Relaxed structures: P-3m1 Sc2C(0001) on I-42d SiO2(101)

9 cells of Sc2C(0001) on 4 of SiO2(101), with [2-1-10] along [010]; the film is strained by +1.8% and −2.0% in the plane and +0.3% along its normal. The learned potential PET-MAD placed the film on the substrate, for up to three pairs of terminations. DFT then relaxed up to 6 Å on each side of the interface, with the rest of the substrate held and the rest of the film rigid, and the same atoms of each slab alone.

The interface (27 C, 80 O, 54 Sc and 40 Si atoms), relaxed in r2SCAN+rVV10:
201
Lattice="-9.7713 0 0 -4.8856 -8.7825 0 0 0 48" pbc="T T F"
O -11.681 -6.268 6.721
O -6.796 -6.268 6.721
Si -12.254 -6.561 8.113
Si -7.369 -6.561 8.113
O -13.494 -7.641 8.29
O -8.608 -7.641 8.29
O -11.11 -3.245 8.322
O -6.225 -3.245 8.322
Si -10.04 -2.191 8.775
Si -5.154 -2.191 8.775
O -5.521 -0.689 8.81
O -0.635 -0.689 8.81
O -8.03 -5.207 8.898
O -3.144 -5.207 8.898
O -8.594 -2.635 9.148
O -3.708 -2.635 9.148
Si -9.822 -7.939 9.269
Si -4.936 -7.939 9.269
O -11.121 -7.025 9.259
O -6.236 -7.025 9.259
Si -7.444 -3.815 9.287
Si -2.558 -3.815 9.287
O -14.155 -8.125 10.78
O -9.269 -8.125 10.78
O -11.702 -3.647 10.767
O -6.816 -3.647 10.767
Si -9.771 -8.154 12.314
Si -4.886 -8.154 12.314
Si -7.329 -3.762 12.314
Si -2.443 -3.762 12.314
O -8.55 -4.814 12.384
O -3.664 -4.814 12.384
O -6.107 -0.422 12.384
O -1.221 -0.422 12.384
O -10.299 -6.716 12.822
O -5.413 -6.716 12.822
O -7.856 -2.325 12.822
O -2.97 -2.325 12.822
O -13.435 -8.618 13.26
O -8.55 -8.618 13.26
Si -9.771 -5.279 13.329
Si -4.886 -5.279 13.329
O -10.993 -4.227 13.26
O -6.107 -4.227 13.26
Si -7.329 -0.887 13.329
Si -2.443 -0.887 13.329
O -9.244 -5.357 14.852
O -4.359 -5.357 14.852
O -6.801 -0.966 14.852
O -1.916 -0.966 14.852
O -10.993 -6.487 16.444
O -6.107 -6.487 16.444
Si -9.771 -5.436 16.374
Si -4.886 -5.436 16.374
O -8.55 -2.096 16.444
O -3.664 -2.096 16.444
Si -7.328 -1.044 16.374
Si -2.443 -1.044 16.374
O -12.741 -8.389 16.882
O -7.856 -8.389 16.882
O -10.299 -3.998 16.882
O -5.413 -3.998 16.882
O -8.55 -5.901 17.32
O -3.664 -5.901 17.32
O -6.107 -1.509 17.32
O -1.221 -1.509 17.32
Si -12.214 -6.952 17.389
Si -7.329 -6.952 17.389
Si -9.771 -2.561 17.389
Si -4.886 -2.561 17.389
O -11.687 -7.03 18.912
O -6.801 -7.03 18.912
O -9.244 -2.639 18.912
O -4.359 -2.639 18.912
Si -12.214 -7.109 20.434
Si -7.329 -7.109 20.434
Si -9.771 -2.718 20.434
Si -4.886 -2.718 20.434
O -13.435 -8.16 20.503
O -8.55 -8.16 20.503
O -10.993 -3.769 20.503
O -6.107 -3.769 20.503
O -12.741 -5.672 20.942
O -7.856 -5.672 20.942
O -10.298 -1.28 20.942
O -5.413 -1.28 20.942
O -10.99 -7.573 21.38
O -6.105 -7.572 21.379
Si -7.336 -4.234 21.418
Si -2.447 -4.231 21.419
O -8.548 -3.176 21.375
O -3.666 -3.181 21.375
Si -9.768 -8.627 21.459
Si -4.883 -8.622 21.497
O -6.826 -4.382 22.934
O -11.644 -4.289 22.921
O -9.253 -8.704 22.993
O -14.209 -8.621 23.074
O -8.962 -5.372 24.199
O -4.059 -4.961 24.178
Si -7.629 -4.457 24.321
Si -2.632 -4.185 24.33
O -6.281 -1.109 24.347
Si -5.073 -0.047 24.446
Si -4.832 -8.652 24.663
O -8.06 -2.998 24.808
O -2.916 -2.677 24.762
O -1.412 -0.522 24.817
O -10.562 -7.374 24.889
Si -10.061 -5.882 25.276
O -4.889 -7.159 25.375
Si -4.978 -5.531 25.375
O -6.564 -5.127 25.363
O -11.406 -4.939 25.393
Si -7.281 -1.718 25.537
O -8.58 -0.608 25.575
O -3.982 -0.464 25.596
Si -2.529 -1.383 25.734
O -9.434 -5.86 26.762
O -4.444 -4.948 26.777
Sc -4.481 -0.915 28.042
Sc -4.495 -6.705 28.145
Sc -6.091 -3.858 28.052
Sc -2.923 -3.881 28.072
Sc -7.774 -0.949 28.142
Sc -10.925 -6.72 28.245
Sc -7.869 -6.725 28.186
Sc -9.399 -3.966 28.193
Sc -1.26 -0.991 28.196
C -14.275 -8.709 29.212
C -11 -8.717 29.177
C -7.785 -8.703 29.217
C -6.155 -5.785 29.217
C -7.776 -2.892 29.232
C -4.51 -2.864 29.195
C -12.636 -5.784 29.259
C -11.01 -2.918 29.261
C -9.386 -5.819 29.523
Sc -12.654 -7.755 30.538
Sc -6.135 -7.748 30.525
Sc -6.126 -1.906 30.51
Sc -2.897 -1.91 30.533
Sc -9.39 -7.805 30.612
Sc -11.054 -4.806 30.631
Sc -7.716 -4.795 30.599
Sc -4.515 -4.806 30.568
Sc -9.386 -1.916 30.561
Sc -12.632 -5.871 33.527
Sc -9.375 -5.871 33.527
Sc -6.118 -5.871 33.527
Sc -11.004 -2.943 33.527
Sc -7.747 -2.943 33.527
Sc -4.489 -2.943 33.527
Sc -9.375 -0.016 33.527
Sc -6.118 -0.016 33.527
Sc -2.861 -0.016 33.527
C -12.632 -7.82 34.764
C -9.375 -7.82 34.764
C -6.118 -7.82 34.764
C -11.004 -4.893 34.764
C -7.746 -4.893 34.764
C -4.489 -4.893 34.764
C -9.375 -1.965 34.764
C -6.118 -1.965 34.764
C -2.861 -1.965 34.764
Sc -11.005 -6.844 36
Sc -7.748 -6.844 36
Sc -4.491 -6.844 36
Sc -9.377 -3.917 36
Sc -6.12 -3.917 36
Sc -2.862 -3.917 36
Sc -7.748 -0.989 36
Sc -4.491 -0.989 36
Sc -1.234 -0.989 36
Sc -14.238 -8.741 39.019
Sc -10.98 -8.741 39.019
Sc -7.723 -8.741 39.019
Sc -12.609 -5.814 39.019
Sc -9.352 -5.814 39.019
Sc -6.095 -5.814 39.019
Sc -10.981 -2.886 39.019
Sc -7.723 -2.886 39.019
Sc -4.466 -2.886 39.019
C -12.611 -7.763 40.291
C -9.354 -7.763 40.291
C -6.096 -7.763 40.291
C -10.982 -4.836 40.291
C -7.725 -4.836 40.291
C -4.468 -4.836 40.291
C -9.354 -1.908 40.291
C -6.096 -1.908 40.291
C -2.839 -1.908 40.291
Sc -10.983 -6.786 41.454
Sc -7.726 -6.786 41.454
Sc -4.469 -6.786 41.454
Sc -9.355 -3.858 41.454
Sc -6.098 -3.858 41.454
Sc -2.841 -3.858 41.454
Sc -7.726 -0.931 41.454
Sc -4.469 -0.931 41.454
Sc -1.212 -0.931 41.454

The strained slab of P-3m1 Sc2C(0001) alone (27 C and 54 Sc atoms), relaxed in r2SCAN+rVV10:
81
Lattice="-9.7713 0 0 -4.8856 -8.7825 0 0 0 26.88" pbc="T T F"
Sc -10.792 -6.857 6.772
Sc -7.535 -6.857 6.772
Sc -4.278 -6.857 6.772
Sc -9.164 -3.929 6.772
Sc -5.907 -3.929 6.772
Sc -2.649 -3.929 6.772
Sc -7.535 -1.002 6.772
Sc -4.278 -1.002 6.772
Sc -1.021 -1.002 6.772
C -12.416 -5.869 7.87
C -9.159 -5.869 7.87
C -5.902 -5.869 7.87
C -10.787 -2.941 7.87
C -7.53 -2.941 7.87
C -4.273 -2.941 7.87
C -9.159 -0.014 7.87
C -5.902 -0.014 7.87
C -2.645 -0.014 7.87
Sc -12.415 -7.828 9.2
Sc -9.158 -7.828 9.2
Sc -5.901 -7.828 9.2
Sc -10.787 -4.901 9.2
Sc -7.53 -4.901 9.2
Sc -4.273 -4.901 9.2
Sc -9.158 -1.973 9.2
Sc -5.901 -1.973 9.2
Sc -2.644 -1.973 9.2
Sc -12.358 -5.95 12.171
Sc -9.101 -5.95 12.171
Sc -5.844 -5.95 12.171
Sc -10.729 -3.023 12.171
Sc -7.472 -3.023 12.171
Sc -4.215 -3.023 12.171
Sc -9.101 -0.095 12.171
Sc -5.844 -0.095 12.171
Sc -2.587 -0.095 12.171
C -12.358 -7.9 13.409
C -9.101 -7.9 13.409
C -5.844 -7.9 13.409
C -10.729 -4.972 13.409
C -7.472 -4.972 13.409
C -4.215 -4.972 13.409
C -9.101 -2.045 13.409
C -5.844 -2.045 13.409
C -2.587 -2.045 13.409
Sc -10.731 -6.924 14.644
Sc -7.474 -6.924 14.644
Sc -4.217 -6.924 14.644
Sc -9.102 -3.996 14.644
Sc -5.845 -3.996 14.644
Sc -2.588 -3.996 14.644
Sc -7.474 -1.069 14.644
Sc -4.217 -1.069 14.644
Sc -0.96 -1.069 14.644
Sc -12.335 -5.893 17.664
Sc -9.078 -5.893 17.664
Sc -5.82 -5.893 17.664
Sc -10.706 -2.966 17.664
Sc -7.449 -2.966 17.664
Sc -4.192 -2.966 17.664
Sc -9.078 -0.038 17.664
Sc -5.82 -0.038 17.664
Sc -2.563 -0.038 17.664
C -12.336 -7.843 18.935
C -9.079 -7.843 18.935
C -5.822 -7.843 18.935
C -10.708 -4.915 18.935
C -7.451 -4.915 18.935
C -4.194 -4.915 18.935
C -9.079 -1.988 18.935
C -5.822 -1.988 18.935
C -2.565 -1.988 18.935
Sc -10.709 -6.865 20.099
Sc -7.452 -6.865 20.099
Sc -4.195 -6.865 20.099
Sc -9.08 -3.938 20.099
Sc -5.823 -3.938 20.099
Sc -2.566 -3.938 20.099
Sc -7.452 -1.01 20.099
Sc -4.195 -1.01 20.099
Sc -0.938 -1.01 20.099

The interface (27 C, 80 O, 54 Sc and 40 Si atoms), relaxed in r2SCAN+rVV10:
201
Lattice="-9.7713 0 0 -4.8856 -8.7825 0 0 0 50.4" pbc="T T F"
O -11.186 -6.912 7.268
O -6.301 -6.912 7.268
O -13.116 -8.431 8.575
O -8.231 -8.431 8.575
Si -11.742 -7.487 8.559
Si -6.856 -7.487 8.559
O -10.787 -8.549 9.445
O -5.902 -8.549 9.445
Si -9.269 -0.113 9.641
Si -4.384 -0.113 9.641
O -12.073 -6.427 9.823
O -7.187 -6.427 9.823
O -9.212 -1.653 10.157
O -4.326 -1.653 10.157
O -13.737 -7.892 11.249
O -8.851 -7.892 11.249
Si -12.432 -6.692 11.327
Si -7.546 -6.692 11.327
O -11.154 -3.329 11.335
O -6.268 -3.329 11.335
Si -9.93 -2.277 11.487
Si -5.045 -2.277 11.487
O -7.988 -5.331 12.055
O -3.102 -5.331 12.055
O -11.267 -7.281 12.279
O -6.382 -7.281 12.279
O -8.729 -2.899 12.345
O -3.843 -2.899 12.345
O -5.635 -0.977 12.269
O -0.749 -0.977 12.269
Si -7.426 -3.828 12.373
Si -2.541 -3.828 12.373
Si -10.017 -8.254 12.459
Si -5.131 -8.254 12.459
O -14.13 -8.075 13.854
O -9.244 -8.075 13.854
O -11.687 -3.684 13.854
O -6.801 -3.684 13.854
Si -9.771 -8.154 15.377
Si -4.886 -8.154 15.377
O -8.55 -4.814 15.446
O -3.664 -4.814 15.446
Si -7.329 -3.762 15.377
Si -2.443 -3.762 15.377
O -6.107 -0.422 15.446
O -1.221 -0.422 15.446
O -10.299 -6.716 15.884
O -5.413 -6.716 15.884
O -7.856 -2.325 15.884
O -2.97 -2.325 15.884
O -13.435 -8.618 16.322
O -8.55 -8.618 16.322
O -10.993 -4.227 16.322
O -6.107 -4.227 16.322
Si -9.771 -5.279 16.392
Si -4.886 -5.279 16.392
Si -7.329 -0.887 16.392
Si -2.443 -0.887 16.392
O -9.244 -5.357 17.914
O -4.359 -5.357 17.914
O -6.801 -0.966 17.914
O -1.916 -0.966 17.914
Si -9.771 -5.436 19.436
Si -4.886 -5.436 19.436
Si -7.328 -1.044 19.436
Si -2.443 -1.044 19.436
O -10.993 -6.487 19.506
O -6.107 -6.487 19.506
O -8.55 -2.096 19.506
O -3.664 -2.096 19.506
O -12.741 -8.389 19.944
O -7.856 -8.389 19.944
O -10.299 -3.998 19.944
O -5.413 -3.998 19.944
O -8.55 -5.901 20.382
O -3.664 -5.901 20.382
O -6.107 -1.509 20.382
O -1.221 -1.509 20.382
Si -12.214 -6.952 20.451
Si -7.329 -6.952 20.451
Si -9.771 -2.561 20.451
Si -4.886 -2.561 20.451
O -11.687 -7.03 21.974
O -6.801 -7.03 21.974
O -9.244 -2.639 21.974
O -4.359 -2.639 21.974
Si -7.323 -7.126 23.512
Si -12.152 -7.029 23.528
O -6.218 -3.738 23.485
O -11.113 -3.626 23.481
Si -9.824 -2.664 23.468
Si -4.964 -2.715 23.468
O -13.396 -8.052 23.593
O -8.475 -8.242 23.709
O -7.928 -5.687 23.935
O -5.501 -1.258 23.897
O -10.297 -1.186 23.897
O -12.621 -5.608 24.146
O -10.91 -7.52 24.416
Si -7.411 -4.248 24.448
Si -9.8 -8.679 24.545
Si -4.853 -8.573 24.487
O -6.056 -7.493 24.451
O -8.656 -3.207 24.452
O -3.792 -3.195 24.465
Si -2.451 -4.094 24.563
O -6.839 -4.398 25.947
O -11.616 -3.918 26.048
O -9.207 -0.06 25.988
O -4.607 -0.142 26.094
Si -9.668 -1.005 27.237
Si -10.673 -3.278 27.267
Si -7.028 -4.185 27.549
Si -4.981 -0.618 27.619
O -11.211 -8.592 28.231
O -8.461 -1.46 28.234
O -6.867 -5.648 28.349
O -5.499 -8.773 28.35
O -8.605 -8.661 28.497
O -1.991 -2.815 28.489
Sc -6.911 -7.689 29.496
Sc -6.845 -1.814 29.488
Sc -13.36 -7.92 29.585
Sc -3.512 -1.804 29.643
Sc -8.504 -4.786 29.73
Sc -5.336 -4.818 29.718
Sc -11.709 -4.609 29.713
Sc -10.104 -7.745 29.767
Sc -10.143 -1.799 29.801
C -11.791 -6.701 30.792
C -5.228 -6.746 30.796
C -8.497 -6.676 30.929
C -6.88 -3.8 30.899
C -3.635 -3.795 30.852
C -10.129 -3.769 30.971
C -5.241 -0.869 30.966
C -1.992 -0.856 30.992
C -8.487 -0.836 30.998
Sc -3.615 -5.779 32.046
Sc -11.748 -8.68 32.149
Sc -5.247 -8.627 32.148
Sc -6.859 -5.772 32.139
Sc -10.152 -5.739 32.142
Sc -5.238 -2.796 32.091
Sc -8.484 -8.656 32.168
Sc -8.462 -2.792 32.158
Sc -2.004 -2.787 32.211
Sc -11.756 -6.761 35.145
Sc -8.499 -6.761 35.145
Sc -5.242 -6.761 35.145
Sc -10.127 -3.833 35.145
Sc -6.87 -3.833 35.145
Sc -3.613 -3.833 35.145
Sc -8.499 -0.906 35.145
Sc -5.242 -0.906 35.145
Sc -1.985 -0.906 35.145
C -11.756 -8.71 36.382
C -8.499 -8.71 36.382
C -5.242 -8.71 36.382
C -10.127 -5.783 36.382
C -6.87 -5.783 36.382
C -3.613 -5.783 36.382
C -8.499 -2.855 36.382
C -5.242 -2.855 36.382
C -1.985 -2.855 36.382
Sc -13.386 -7.734 37.618
Sc -10.129 -7.734 37.618
Sc -6.872 -7.734 37.618
Sc -11.757 -4.807 37.618
Sc -8.5 -4.807 37.618
Sc -5.243 -4.807 37.618
Sc -10.129 -1.879 37.618
Sc -6.872 -1.879 37.618
Sc -3.615 -1.879 37.618
Sc -11.733 -6.704 40.637
Sc -8.476 -6.704 40.637
Sc -5.219 -6.704 40.637
Sc -10.104 -3.776 40.637
Sc -6.847 -3.776 40.637
Sc -3.59 -3.776 40.637
Sc -8.476 -0.849 40.637
Sc -5.218 -0.849 40.637
Sc -1.961 -0.849 40.637
C -11.734 -8.653 41.908
C -8.477 -8.653 41.908
C -5.22 -8.653 41.908
C -10.106 -5.726 41.908
C -6.849 -5.726 41.908
C -3.592 -5.726 41.908
C -8.477 -2.798 41.908
C -5.22 -2.798 41.908
C -1.963 -2.798 41.908
Sc -13.364 -7.675 43.072
Sc -10.107 -7.675 43.072
Sc -6.85 -7.675 43.072
Sc -11.735 -4.748 43.072
Sc -8.478 -4.748 43.072
Sc -5.221 -4.748 43.072
Sc -10.107 -1.821 43.072
Sc -6.85 -1.821 43.072
Sc -3.593 -1.821 43.072
